Relaxed structures from a DFT study of the intrinsic stacking fault on (111) in a random zinc-blende ZnSe0.75Te0.25 alloy

They can include metastable forms and reference structures, such as a clean host or a free molecule. Learned potentials proposed many of the starting structures, and made any amorphous part.

The alloy (54 Se, 18 Te and 72 Zn atoms), relaxed in r2SCAN:
144
Lattice="12.259 -7.0777 0 0 14.1555 0 -2.0432 1.1796 20.0442" pbc="T T T"
Zn 4.06 2.374 0.289
Zn 1.992 5.892 0.324
Zn 2.189 -1.256 0.436
Zn 10.212 -1.114 0.446
Zn 0.044 2.518 0.352
Zn 3.979 9.34 0.44
Zn 8.319 -4.646 0.503
Zn 6.152 -1.019 0.459
Zn 8.152 2.358 0.453
Zn 10.233 5.74 0.482
Zn 6 5.814 0.5
Zn -0.015 9.403 0.469
Se 6.167 -1.161 2.92
Se 10.132 -1.122 2.933
Te 4.118 2.36 2.917
Se 8.187 2.369 2.941
Se 10.201 5.82 2.946
Te 2.018 5.955 2.949
Se 4.091 9.419 2.914
Se 2.094 12.857 2.895
Se 8.189 -4.712 2.967
Te -0.057 2.376 2.95
Se 6.17 5.904 2.968
Se -0.023 9.447 2.951
Zn 6.125 -3.528 3.62
Zn 0.036 14.004 3.627
Zn 4.09 -0.125 3.719
Zn 8.208 7.077 3.74
Zn 10.096 -3.421 3.848
Zn 8.139 0.049 3.795
Zn 10.209 3.504 3.777
Zn 6.241 3.592 3.841
Zn -0.151 7.137 3.812
Zn 4.202 7.122 3.809
Zn 2.057 10.545 3.753
Zn 2.034 3.546 3.946
Se 8.154 7.025 6.221
Se 2.028 10.536 6.22
Te -0.017 14.131 6.229
Se 10.199 -3.454 6.307
Te 4.1 0.029 6.322
Se 8.223 0.044 6.274
Se 10.187 3.477 6.253
Se 6.176 3.583 6.309
Se 4.106 7.044 6.261
Se -0.061 7.066 6.274
Te 6.136 10.606 6.251
Se 2.025 3.612 6.387
Zn 2.023 8.187 6.957
Zn 10.09 8.325 6.991
Zn -0.017 11.641 7.029
Zn 10.224 1.18 7.147
Zn 6.268 1.254 7.137
Zn 4.106 4.725 7.092
Zn 8.226 4.714 7.111
Zn 6.147 8.142 7.103
Zn 8.226 -2.257 7.168
Zn 2.008 1.304 7.215
Zn -0.022 4.751 7.163
Zn 3.97 11.729 7.194
Te 10.202 -5.868 9.606
Se 4.128 -2.322 9.647
Se 8.165 -2.29 9.633
Se 10.148 1.137 9.627
Se 6.18 1.207 9.601
Se 4.09 4.695 9.555
Se 8.151 4.676 9.588
Te 2.031 8.187 9.57
Se 6.162 8.24 9.559
Te 0.017 11.752 9.636
Se 2.079 1.226 9.666
Se -0.018 4.718 9.651
Zn 4.149 2.372 10.34
Zn 6.111 5.877 10.312
Zn 4.173 9.461 10.328
Zn 8.086 -4.62 10.432
Zn 6.149 -1.117 10.424
Zn 10.21 -1.187 10.484
Zn 2.142 -1.112 10.489
Zn 0.085 2.411 10.524
Zn 8.167 2.361 10.481
Zn 2.058 5.755 10.496
Zn 10.114 5.839 10.506
Zn -0.12 9.317 10.538
Se 8.233 -4.652 12.889
Se 2.035 -1.147 12.95
Se 6.173 -1.132 12.907
Te 6.139 5.879 12.917
Te 4.079 9.443 12.924
Se 10.209 -1.161 12.956
Te 4.087 2.346 12.958
Se 8.231 2.336 12.966
Se -0.019 2.37 12.994
Se 1.949 5.858 12.977
Se 10.263 5.88 12.964
Se -0.092 9.402 12.985
Zn 6.249 -3.459 13.679
Zn 8.281 7.164 13.658
Zn 1.898 10.669 13.665
Zn 10.229 -3.492 13.754
Zn 4.105 -0.117 13.818
Zn 0.015 0.016 13.772
Zn 8.192 0.006 13.792
Zn 10.196 3.554 13.83
Zn 3.955 6.991 13.843
Zn -0.038 7.077 13.81
Zn 6.257 3.459 13.891
Zn 1.951 3.563 13.868
Se 10.267 -3.478 16.233
Te 6.185 -3.486 16.268
Se 0.037 0.013 16.254
Se 8.194 0.041 16.279
Se 4.106 0.07 16.279
Se 2.042 3.532 16.325
Se 10.19 3.517 16.308
Se 4.002 6.982 16.303
Te 8.204 7.042 16.254
Se -0.035 7.063 16.282
Te 1.971 10.617 16.278
Se 6.136 3.494 16.351
Zn 10.33 -5.807 17.03
Zn 4.07 -2.222 17.092
Zn 2.051 1.176 17.102
Zn 10.217 1.188 17.123
Zn 0.018 4.731 17.068
Zn 4.095 4.666 17.142
Zn 6.006 8.188 17.062
Zn 8.312 -2.268 17.161
Zn 6.152 1.165 17.15
Zn 8.168 4.592 17.194
Zn 2.006 8.144 17.163
Zn -0.134 11.861 17.187
Se 0.024 4.763 19.529
Se 8.225 -2.247 19.632
Te -1.984 1.184 19.638
Se 2.071 1.198 19.586
Se 6.152 1.221 19.636
Se 10.193 1.195 19.609
Se 4.088 4.691 19.622
Se 1.997 8.199 19.635
Te 4.072 -2.32 19.694
Se 8.17 4.621 19.67
Te 6.096 8.221 19.675
Se -0.048 11.754 19.661

The alloy (54 Se, 18 Te and 72 Zn atoms), relaxed in r2SCAN:
144
Lattice="12.259 -7.0777 0 0 14.1555 0 0 -2.3592 20.0441" pbc="T T T"
Zn 2.194 -1.217 0.337
Zn 4.057 2.357 0.309
Zn 6.145 -0.995 0.351
Zn 12.244 2.319 0.44
Zn 8.169 2.353 0.44
Zn 3.982 9.334 0.403
Zn 8.309 -4.638 0.478
Zn 10.224 -1.119 0.459
Zn 0.027 2.494 0.509
Zn 5.99 5.8 0.479
Zn 10.252 5.756 0.494
Zn 1.991 5.886 0.453
Se 8.231 -4.723 2.936
Te 2.021 -1.196 2.941
Se 10.234 -1.161 2.945
Se 12.231 2.299 2.913
Te 4.065 2.417 2.939
Se 8.234 2.387 2.927
Se 2.003 5.913 2.941
Se 6.119 5.885 2.939
Se 4.085 9.313 2.873
Se 12.184 -4.656 2.975
Te 6.18 -1.145 2.96
Se 10.215 5.867 2.961
Zn 8.17 7.068 3.638
Zn 6.12 -3.672 3.658
Zn 2.056 10.452 3.659
Zn 12.15 -6.992 3.801
Zn 10.186 -3.483 3.812
Zn 12.249 -0.015 3.768
Zn 8.307 0.088 3.848
Zn 10.251 3.53 3.766
Zn 1.906 3.608 3.822
Zn 6.254 3.577 3.795
Zn 4.075 7.012 3.755
Zn 4.078 0.016 3.962
Se 12.232 -0.057 6.247
Se 10.2 3.479 6.237
Se 4.069 6.997 6.221
Te 2.018 10.583 6.25
Se 12.246 -7.002 6.277
Te 6.138 -3.516 6.282
Se 10.265 -3.491 6.285
Se 8.226 0.053 6.314
Se 1.989 3.53 6.281
Se 6.155 3.499 6.252
Te 8.182 7.06 6.263
Se 4.065 0.074 6.398
Zn 4.076 4.647 6.957
Zn 12.131 4.79 6.999
Zn 2.026 8.093 7.042
Zn 8.298 -2.285 7.126
Zn 6.151 1.186 7.094
Zn 10.275 1.171 7.127
Zn 8.19 4.596 7.109
Zn 0.011 4.724 7.144
Zn 10.28 -5.802 7.157
Zn 4.057 -2.242 7.206
Zn 2.013 1.21 7.16
Zn 6.013 8.196 7.188
Se 10.212 -5.829 9.626
Se 12.19 -2.4 9.625
Se 8.216 -2.331 9.593
Se 10.192 1.136 9.599
Se 2.022 1.181 9.647
Se 6.132 1.158 9.556
Te 4.077 4.653 9.57
Se 8.205 4.702 9.564
Te 12.244 4.751 9.612
Te 2.059 8.209 9.646
Se 6.17 8.299 9.641
Se 4.122 -2.313 9.66
Zn 6.188 -1.164 10.341
Zn 8.151 2.34 10.317
Zn 6.218 5.928 10.331
Zn 8.195 -4.655 10.416
Zn 10.13 6 10.434
Zn 12.253 -4.723 10.481
Zn 10.206 -1.183 10.48
Zn 2.131 -1.126 10.521
Zn 4.099 2.22 10.492
Zn 12.156 2.301 10.51
Zn 1.922 5.773 10.543
Zn 4.185 9.506 10.488
Se 8.223 -4.674 12.901
Te 8.18 2.342 12.921
Te 6.128 5.906 12.927
Se 10.283 5.964 12.891
Se 4.077 9.466 12.949
Se 12.255 -4.7 12.953
Se 2.027 -1.169 12.991
Te 6.124 -1.19 12.959
Se 10.271 -1.21 12.967
Se 3.994 2.325 12.974
Se 1.95 5.854 12.989
Se 0.045 9.412 12.966
Zn 10.325 3.624 13.655
Zn 3.94 7.124 13.66
Zn 8.301 7.158 13.683
Zn 6.153 -3.658 13.804
Zn 10.239 -3.539 13.798
Zn 12.236 0.006 13.832
Zn 0.02 0.05 13.755
Zn 2.005 3.53 13.82
Zn 2.054 10.63 13.767
Zn 8.298 -0.08 13.886
Zn 3.988 0.036 13.87
Zn 5.997 3.456 13.85
Se 0.057 0.077 16.237
Te 10.246 3.506 16.25
Se 2.065 10.635 16.246
Se 6.156 -3.466 16.261
Se 10.249 -3.506 16.287
Se 4.068 0.018 16.327
Se 8.178 -0.039 16.345
Se 12.23 -0.032 16.311
Se 6.041 3.445 16.312
Se 2.005 3.51 16.296
Te 4.011 7.066 16.272
Te 8.242 7.133 16.273
Zn 4.092 -2.348 17.043
Zn 0.1 11.911 17.022
Zn 8.21 -2.371 17.129
Zn 6.135 1.124 17.144
Zn 2.048 1.195 17.139
Zn 8.049 4.648 17.065
Zn 0.013 4.718 17.143
Zn 6.112 8.39 17.061
Zn 10.367 -5.812 17.192
Zn 10.213 1.058 17.19
Zn 4.034 4.594 17.177
Zn 1.908 8.321 17.17
Se 4.115 -2.317 19.513
Te 0.039 -2.317 19.628
Se 8.225 -2.317 19.609
Se 6.128 1.134 19.624
Se 2.038 1.221 19.619
Se 0 4.716 19.633
Se 1.996 8.223 19.64
Se 10.291 -5.798 19.67
Se 10.22 1.099 19.665
Se 4.012 4.638 19.651
Te 8.136 4.675 19.678
Te 6.111 8.296 19.658

The alloy (54 Se, 18 Te and 72 Zn atoms), relaxed in r2SCAN:
144
Lattice="12.259 -7.0777 0 0 14.1555 0 2.0432 1.1796 20.0443" pbc="T T T"
Zn 4.062 2.371 0.274
Zn 8.152 2.369 0.303
Zn 10.23 -1.119 0.415
Zn 6.153 -1.05 0.43
Zn 5.976 5.804 0.381
Zn 1.983 5.898 0.442
Zn 8.306 -4.664 0.486
Zn 12.246 2.334 0.467
Zn 0.051 2.488 0.5
Zn 10.247 5.748 0.498
Zn 3.969 9.348 0.476
Zn 2.175 12.907 0.477
Se 6.151 -1.244 2.89
Se 10.243 -1.177 2.888
Te 4.014 2.361 2.896
Te 8.208 2.371 2.926
Se 1.947 5.938 2.93
Se 8.219 9.453 2.946
Se 2.052 12.908 2.94
Se 12.253 -4.702 2.963
Se 12.28 2.356 2.951
Te 6.093 5.947 2.99
Se 10.299 5.896 2.968
Se 4.046 9.434 2.958
Zn 10.228 -3.506 3.681
Zn 4.112 -0.127 3.67
Zn 8.177 -0.119 3.705
Zn 12.316 7.086 3.738
Zn 6.138 10.572 3.709
Zn 12.214 0.031 3.785
Zn 1.921 3.641 3.832
Zn 3.915 7.128 3.826
Zn 8.312 7.123 3.777
Zn 2.036 10.588 3.779
Zn 6.098 3.524 3.94
Zn 10.341 3.589 3.85
Se 8.199 7.044 6.24
Se 12.248 7.029 6.22
Se 6.116 10.543 6.191
Te 10.232 -3.542 6.292
Te 4.068 -0.017 6.257
Te 8.19 0.027 6.312
Se 12.306 0.042 6.268
Se 2.031 3.62 6.296
Se 10.265 3.583 6.314
Se 4.021 7.067 6.284
Se 2.013 10.561 6.254
Se 6.106 3.604 6.383
Zn 6.115 8.193 6.938
Zn 1.914 1.254 7.005
Zn 4.075 11.636 7.026
Zn 10.354 1.252 7.139
Zn 8.188 4.727 7.081
Zn 12.313 4.719 7.115
Zn 10.235 8.136 7.102
Zn 2.046 8.262 7.145
Zn 8.048 -2.422 7.194
Zn 12.33 -2.251 7.178
Zn 6.104 1.302 7.222
Zn 4.064 4.748 7.163
Se 8.174 4.696 9.547
Se 8.209 -2.317 9.647
Se 12.255 -2.287 9.641
Te 2.025 1.211 9.616
Se 10.264 1.208 9.603
Se 12.235 4.676 9.591
Se 1.973 8.213 9.625
Te 6.12 8.19 9.555
Se 10.247 8.239 9.56
Te 4.104 11.748 9.634
Se 6.165 1.227 9.672
Se 4.067 4.717 9.65
Zn 8.233 2.377 10.343
Zn 10.194 5.877 10.313
Zn 8.258 9.464 10.325
Zn 12.169 -4.617 10.436
Zn 10.234 -1.115 10.424
Zn 6.224 -1.112 10.492
Zn 4.17 2.411 10.525
Zn 12.254 2.359 10.482
Zn 6.144 5.758 10.489
Zn 2.04 5.892 10.489
Zn 3.968 9.312 10.532
Zn 1.943 12.914 10.504
Se 12.323 -4.647 12.892
Se 10.262 -1.127 12.909
Te 10.227 5.883 12.918
Te 8.17 9.451 12.921
Se 6.118 -1.147 12.952
Se 12.324 2.33 12.967
Se 4.064 2.367 12.995
Te 8.17 2.352 12.961
Se 2.041 5.914 12.96
Se 6.039 5.858 12.972
Se 4 9.394 12.98
Se 2.095 12.952 12.962
Zn 12.375 7.166 13.648
Zn 10.34 -3.453 13.682
Zn 5.984 10.667 13.661
Zn 8.189 -0.115 13.813
Zn 4.099 0.014 13.779
Zn 12.285 0.001 13.802
Zn 2.06 3.586 13.763
Zn 8.04 7 13.838
Zn 4.053 7.07 13.813
Zn 2.032 10.625 13.827
Zn 10.35 3.458 13.882
Zn 6.027 3.564 13.871
Se 2.099 3.602 16.246
Te 12.303 7.052 16.242
Te 10.279 -3.479 16.272
Se 4.115 0.015 16.263
Se 12.294 0.028 16.291
Se 8.184 0.066 16.273
Se 6.1 3.53 16.328
Se 10.229 3.49 16.337
Se 8.078 6.996 16.296
Se 4.047 7.051 16.288
Se 2.03 10.588 16.306
Te 6.049 10.615 16.274
Zn 10.1 8.187 17.04
Zn 8.15 -2.231 17.079
Zn 10.241 1.15 17.124
Zn 6.133 1.172 17.109
Zn 2.158 1.283 17.051
Zn 4.09 4.737 17.125
Zn 8.167 4.661 17.079
Zn 2.056 8.263 17.136
Zn 12.411 -2.282 17.196
Zn 12.269 4.601 17.163
Zn 6.068 8.147 17.169
Zn 3.955 11.867 17.198
Se 8.15 4.681 19.541
Se 6.152 1.187 19.596
Se 10.241 1.194 19.6
Se 12.282 4.642 19.634
Se 4.082 4.774 19.6
Se 6.034 8.21 19.643
Te 10.195 8.206 19.65
Se 2.041 8.276 19.625
Te 8.149 -2.348 19.679
Se 12.337 -2.279 19.673
Te 2.106 1.202 19.664
Se 4.042 11.769 19.676

The alloy (54 Se, 18 Te and 72 Zn atoms), relaxed in r2SCAN:
144
Lattice="12.259 -7.0777 0 0 14.1555 0 0 -2.3592 20.0441" pbc="T T T"
Zn 6.162 1.13 0.29
Zn 2.178 1.278 0.335
Zn 4.11 4.695 0.31
Zn 3.944 -2.245 0.427
Zn 10.246 1.122 0.438
Zn 2.015 8.248 0.395
Zn 10.219 -5.756 0.477
Zn 8.304 -2.28 0.473
Zn 8.167 4.541 0.46
Zn 12.189 4.627 0.469
Zn 0.072 4.747 0.454
Zn 5.963 8.2 0.464
Se 10.171 -5.861 2.944
Se 4.053 -2.362 2.888
Se 8.249 -2.376 2.942
Se 12.231 -2.33 2.935
Te 6.195 1.109 2.923
Se 10.27 1.149 2.925
Te 2.011 1.163 2.948
Se 8.222 4.699 2.926
Se 12.18 4.693 2.935
Te 4.1 4.767 2.933
Se 2.018 8.28 2.878
Se 6.098 8.299 2.917
Zn 6.138 -3.496 3.626
Zn 8.134 7.084 3.637
Zn 2.007 10.632 3.617
Zn 12.113 -7.132 3.787
Zn 10.242 -3.544 3.805
Zn 8.334 -0.082 3.836
Zn 10.203 3.476 3.769
Zn 6.247 3.562 3.837
Zn 0.028 7.081 3.754
Zn 4.069 7.239 3.79
Zn 4.083 -0.114 3.889
Zn 1.939 3.602 3.862
Se 12.244 -0.054 6.24
Se 10.18 3.467 6.246
Te 2.014 10.626 6.224
Se 12.237 -7.037 6.272
Te 6.151 -3.471 6.262
Se 10.289 -3.509 6.286
Se 8.232 0.017 6.307
Se 4.07 0.05 6.343
Se 2.001 3.527 6.314
Se 6.142 3.495 6.288
Se 4.065 7.047 6.251
Te 8.172 7.058 6.266
Zn 4.075 4.679 6.97
Zn 12.113 4.772 7.022
Zn 2.015 8.138 7.04
Zn 8.324 -2.302 7.144
Zn 2.019 1.181 7.133
Zn 6.149 1.159 7.076
Zn 10.272 1.155 7.117
Zn 8.179 4.595 7.126
Zn 10.285 -5.82 7.156
Zn 4.059 -2.236 7.217
Zn 0.02 4.728 7.152
Zn 6.019 8.238 7.182
Se 6.13 1.148 9.541
Se 10.214 -5.836 9.627
Se 12.195 -2.398 9.63
Se 8.226 -2.34 9.605
Se 10.189 1.129 9.594
Se 2.027 1.17 9.626
Te 4.078 4.664 9.582
Se 8.2 4.704 9.578
Te 12.235 4.744 9.629
Te 2.051 8.226 9.645
Se 6.174 8.314 9.638
Se 4.123 -2.313 9.663
Zn 6.194 -1.169 10.338
Zn 8.146 2.333 10.309
Zn 6.217 5.943 10.337
Zn 8.202 -4.66 10.428
Zn 10.125 6 10.449
Zn 10.212 -1.183 10.487
Zn 2.127 -1.128 10.518
Zn 4.099 2.217 10.475
Zn 0.001 2.348 10.469
Zn 12.144 2.296 10.524
Zn 1.923 5.788 10.544
Zn 4.184 9.508 10.489
Se 8.224 -4.673 12.912
Te 8.178 2.338 12.914
Se 0.002 2.375 12.942
Te 6.125 5.919 12.935
Se 10.276 5.966 12.906
Se 4.077 9.475 12.949
Se 2.024 -1.167 12.988
Te 6.129 -1.191 12.955
Se 10.279 -1.209 12.971
Se 3.995 2.323 12.96
Se 1.953 5.865 12.992
Se 0.039 9.413 12.978
Zn 10.316 3.623 13.664
Zn 3.939 7.139 13.673
Zn 8.296 7.162 13.704
Zn 6.152 -3.655 13.811
Zn 10.248 -3.542 13.792
Zn 12.241 0.008 13.846
Zn 0.019 0.05 13.755
Zn 2.009 3.534 13.805
Zn 5.996 3.459 13.837
Zn 2.053 10.634 13.766
Zn 8.303 -0.084 13.885
Zn 3.99 0.032 13.86
Se 0.06 0.067 16.236
Se 2.062 10.638 16.246
Se 6.15 -3.466 16.269
Se 10.264 -3.519 16.279
Se 8.183 -0.062 16.342
Se 4.075 0.003 16.316
Se 12.236 -0.033 16.326
Se 6.037 3.443 16.298
Se 2.014 3.513 16.28
Te 10.231 3.494 16.259
Te 4.002 7.097 16.286
Te 8.232 7.134 16.296
Zn 0.09 11.897 17.012
Zn 4.084 -2.354 17.063
Zn 8.222 -2.401 17.12
Zn 6.141 1.115 17.11
Zn 2.064 1.193 17.103
Zn 4.04 4.621 17.141
Zn 8.036 4.646 17.066
Zn 0.022 4.711 17.134
Zn 6.108 8.403 17.09
Zn 10.373 -5.821 17.189
Zn 10.207 1.04 17.191
Zn 1.895 8.344 17.197
Se 4.108 -2.33 19.534
Se 8.233 -2.36 19.592
Se 6.132 1.122 19.577
Se 2.06 1.23 19.57
Se 0.011 4.705 19.619
Se 4.006 4.682 19.602
Te 0.032 11.813 19.611
Te 6.112 -5.833 19.685
Se 10.303 -5.81 19.661
Se 10.206 1.076 19.662
Te 8.131 4.669 19.673
Se 1.976 8.259 19.667

The alloy (54 Se, 18 Te and 72 Zn atoms), relaxed in r2SCAN:
144
Lattice="12.259 -7.0777 0 0 14.1555 0 2.0432 1.1796 20.0449" pbc="T T T"
Zn 6.16 1.15 0.227
Zn 2.161 1.288 0.319
Zn 4.111 4.699 0.297
Zn 8.282 -2.29 0.429
Zn 10.257 1.131 0.424
Zn 0.08 4.758 0.439
Zn 2.018 8.257 0.417
Zn 10.21 -5.779 0.467
Zn 8.169 4.546 0.495
Zn 12.203 4.61 0.491
Zn 5.972 8.197 0.529
Zn 3.938 11.88 0.454
Te 6.207 1.158 2.84
Se 8.213 -2.391 2.891
Se 12.245 -2.306 2.917
Te 1.981 1.195 2.927
Se 10.297 1.168 2.908
Te 4.105 4.773 2.921
Se 2.024 8.297 2.909
Se 10.162 8.258 2.931
Se 4.043 11.729 2.924
Se 8.227 4.694 2.975
Se 12.215 4.663 2.963
Se 6.113 8.281 2.992
Zn 10.236 -3.543 3.674
Zn 4.103 -0.109 3.701
Zn 8.334 -0.079 3.692
Zn 8.154 7.065 3.739
Zn 6.149 10.645 3.717
Zn 12.298 0.018 3.776
Zn 10.222 3.484 3.808
Zn 12.112 6.994 3.769
Zn 4.047 7.222 3.815
Zn 2.001 10.608 3.774
Zn 1.952 3.636 3.875
Zn 6.226 3.571 3.87
Se 8.165 7.029 6.219
Se 12.202 7.004 6.249
Se 6.124 10.571 6.204
Te 10.239 -3.554 6.29
Te 4.064 -0.004 6.287
Te 8.216 0.042 6.304
Se 12.331 0.038 6.268
Se 2.034 3.613 6.332
Se 6.121 3.611 6.331
Se 10.24 3.554 6.289
Se 4.049 7.084 6.278
Se 2.014 10.565 6.253
Zn 1.885 1.237 7.016
Zn 6.123 8.217 6.953
Zn 4.074 11.646 7.038
Zn 8.184 4.718 7.081
Zn 12.287 4.689 7.108
Zn 4.085 4.754 7.143
Zn 10.195 8.125 7.108
Zn 2.064 8.265 7.142
Zn 8.064 -2.406 7.192
Zn 12.331 -2.252 7.188
Zn 10.375 1.242 7.153
Zn 6.121 1.318 7.205
Se 8.175 4.695 9.543
Se 8.214 -2.309 9.646
Se 12.255 -2.289 9.65
Te 2.014 1.207 9.627
Se 10.275 1.205 9.613
Se 4.079 4.719 9.633
Se 12.227 4.665 9.587
Se 1.982 8.215 9.623
Te 6.124 8.202 9.568
Se 10.232 8.24 9.566
Te 4.099 11.753 9.644
Se 6.172 1.235 9.657
Zn 8.24 2.377 10.339
Zn 10.192 5.875 10.311
Zn 8.257 9.477 10.342
Zn 12.158 -4.62 10.445
Zn 10.238 -1.116 10.437
Zn 6.226 -1.103 10.484
Zn 4.172 2.413 10.51
Zn 12.262 2.356 10.488
Zn 6.148 5.762 10.483
Zn 2.05 5.891 10.477
Zn 3.969 9.318 10.543
Zn 1.929 12.909 10.509
Se 12.313 -4.653 12.904
Se 6.117 -1.141 12.945
Se 10.262 -1.135 12.92
Se 2.048 5.912 12.949
Te 10.218 5.876 12.915
Te 8.165 9.456 12.937
Te 8.172 2.346 12.956
Se 12.324 2.327 12.972
Se 4.066 2.37 12.982
Se 6.038 5.86 12.966
Se 3.993 9.4 12.99
Se 2.079 12.95 12.969
Zn 10.337 -3.457 13.709
Zn 12.357 7.159 13.662
Zn 5.977 10.677 13.667
Zn 8.189 -0.117 13.817
Zn 4.091 0.015 13.761
Zn 12.292 -0.006 13.792
Zn 2.059 3.584 13.753
Zn 8.037 6.999 13.838
Zn 4.055 7.073 13.81
Zn 2.023 10.626 13.844
Zn 10.348 3.454 13.883
Zn 6.032 3.566 13.861
Se 4.102 0.021 16.241
Se 2.104 3.603 16.235
Te 10.275 -3.481 16.302
Se 12.313 0.018 16.278
Se 8.19 0.071 16.275
Se 6.122 3.536 16.317
Se 10.229 3.48 16.339
Se 8.075 6.992 16.297
Te 12.267 7.037 16.258
Se 4.064 7.058 16.284
Se 2.015 10.59 16.325
Te 6.039 10.637 16.28
Zn 2.131 1.275 17.012
Zn 8.143 -2.22 17.088
Zn 10.27 1.138 17.109
Zn 6.121 1.178 17.074
Zn 4.11 4.734 17.091
Zn 8.187 4.664 17.096
Zn 10.072 8.186 17.074
Zn 2.069 8.255 17.13
Zn 12.42 -2.285 17.192
Zn 12.247 4.587 17.198
Zn 6.084 8.17 17.159
Zn 3.935 11.885 17.194
Se 6.139 1.192 19.546
Te 2.071 1.178 19.611
Se 10.284 1.18 19.575
Se 8.182 4.684 19.558
Se 4.106 4.776 19.554
Se 6.055 8.234 19.625
Se 2.064 8.253 19.614
Te 8.139 -2.315 19.684
Se 12.35 -2.28 19.664
Se 12.248 4.628 19.672
Te 10.16 8.201 19.684
Se 4.018 11.791 19.666

The alloy (54 Se, 18 Te and 72 Zn atoms), relaxed in r2SCAN:
144
Lattice="12.259 -7.0777 0 0 14.1555 0 -2.0432 1.1796 20.044" pbc="T T T"
Zn 6.172 1.14 0.272
Zn 2.182 1.293 0.282
Zn 4.113 4.694 0.31
Zn 3.935 -2.265 0.431
Zn 10.246 1.122 0.434
Zn 2.017 8.253 0.428
Zn 10.196 -5.757 0.475
Zn 8.3 -2.278 0.465
Zn 8.168 4.547 0.488
Zn 12.203 4.6 0.46
Zn 0.072 4.748 0.456
Zn 5.973 8.191 0.492
Se 8.236 -2.368 2.934
Te 6.217 1.138 2.899
Te 2.014 1.2 2.88
Se 10.268 1.15 2.92
Se -0.026 4.748 2.94
Te 4.107 4.762 2.935
Se 2.02 8.288 2.922
Se 6.112 8.283 2.948
Se 10.131 8.3 2.941
Se -0.052 11.723 2.924
Se 4.033 11.755 2.895
Se 8.225 4.705 2.965
Zn 6.138 -3.502 3.627
Zn -0.142 14.087 3.611
Zn 8.131 7.07 3.742
Zn 2.012 10.621 3.749
Zn 10.23 -3.527 3.798
Zn 4.087 -0.11 3.753
Zn 8.333 -0.077 3.828
Zn 10.209 3.474 3.778
Zn 0.017 7.08 3.76
Zn 4.073 7.223 3.801
Zn 1.947 3.613 3.879
Zn 6.242 3.571 3.883
Se 8.131 7.019 6.229
Se -0.02 7.055 6.242
Se 2.027 10.558 6.224
Te -0.048 14.145 6.223
Te 6.145 -3.535 6.259
Se 10.232 -3.484 6.277
Se 8.268 0.021 6.302
Se 10.189 3.47 6.255
Se 2.009 3.621 6.337
Se 6.169 3.573 6.342
Se 4.079 7.064 6.261
Te 4.107 0.042 6.351
Zn 2.018 8.211 6.978
Zn 10.068 8.317 7.015
Zn -0.023 11.655 7.027
Zn 6.296 1.238 7.15
Zn 10.267 1.169 7.141
Zn 4.084 4.732 7.075
Zn 8.224 4.708 7.119
Zn 6.128 8.15 7.101
Zn 8.265 -2.283 7.167
Zn 1.991 1.318 7.193
Zn -0.015 4.748 7.161
Zn 3.973 11.739 7.206
Se 4.08 4.696 9.54
Te 10.189 -5.867 9.624
Se 8.175 -2.3 9.634
Se 10.164 1.137 9.623
Se 2.071 1.235 9.648
Se 6.189 1.202 9.612
Se -0.017 4.72 9.643
Se 8.148 4.674 9.594
Te 2.028 8.201 9.586
Se 6.153 8.244 9.56
Te 0.012 11.762 9.635
Se 4.129 -2.317 9.657
Zn 4.146 2.373 10.327
Zn 6.102 5.877 10.304
Zn 4.173 9.468 10.343
Zn 8.076 -4.621 10.449
Zn 6.16 -1.123 10.427
Zn 10.215 -1.186 10.481
Zn 2.138 -1.102 10.482
Zn 0.081 2.414 10.519
Zn 8.179 2.357 10.48
Zn 2.056 5.759 10.49
Zn 10.108 5.838 10.516
Zn -0.121 9.33 10.55
Se 8.231 -4.654 12.906
Se 2.033 -1.141 12.944
Se 6.183 -1.138 12.912
Te 4.085 2.345 12.946
Te 6.133 5.876 12.91
Te 4.084 9.451 12.94
Se 10.219 -1.165 12.951
Se 8.24 2.328 12.967
Se -0.019 2.37 12.988
Se 1.952 5.86 12.971
Se 10.258 5.873 12.973
Se -0.09 9.407 12.995
Zn 6.254 -3.457 13.707
Zn 8.273 7.156 13.659
Zn 1.899 10.678 13.669
Zn 10.233 -3.493 13.757
Zn 4.109 -0.12 13.807
Zn 0.009 0.016 13.767
Zn 8.206 -0.003 13.794
Zn 10.195 3.548 13.847
Zn 3.953 6.994 13.844
Zn -0.033 7.077 13.808
Zn 6.26 3.453 13.875
Zn 1.949 3.565 13.861
Se 10.274 -3.474 16.237
Se 0.015 0.023 16.248
Te 6.189 -3.481 16.3
Se 8.224 0.022 16.28
Se 4.107 0.07 16.265
Se 2.033 3.539 16.317
Se 6.137 3.478 16.334
Se 10.185 3.508 16.327
Se 3.987 6.986 16.303
Te 8.183 7.032 16.254
Se -0.028 7.062 16.281
Te 1.961 10.637 16.283
Zn 10.299 -5.801 17.018
Zn 4.064 -2.215 17.097
Zn 6.178 1.138 17.112
Zn 2.043 1.18 17.064
Zn 10.239 1.177 17.142
Zn 0.021 4.74 17.088
Zn 4.099 4.657 17.108
Zn 5.989 8.183 17.063
Zn 8.331 -2.28 17.189
Zn 8.155 4.581 17.194
Zn 1.995 8.167 17.157
Zn -0.149 11.88 17.185
Se 2.073 1.197 19.533
Se 0.018 4.787 19.549
Te 10.239 -5.89 19.618
Se 6.194 1.177 19.581
Se 10.233 1.171 19.63
Se 4.094 4.671 19.574
Se 1.963 8.227 19.622
Te 4.068 -2.305 19.694
Se 8.261 -2.27 19.661
Se 8.155 4.617 19.666
Te 6.082 8.199 19.67
Se -0.062 11.784 19.653
